Relaxed crystal structures

Hf3CoN (Cmcm), relaxed in r2SCAN:
{"group": "Cmcm", "cell": {"a": 3.233, "b": 11.054, "c": 8.632}, "sites": [["Hf", "4c", 0, 0.0638, 0.25], ["Hf", "8f", 0, 0.3665, 0.0639], ["Co", "4c", 0, 0.7474, 0.25], ["N", "4a", 0, 0, 0]]}
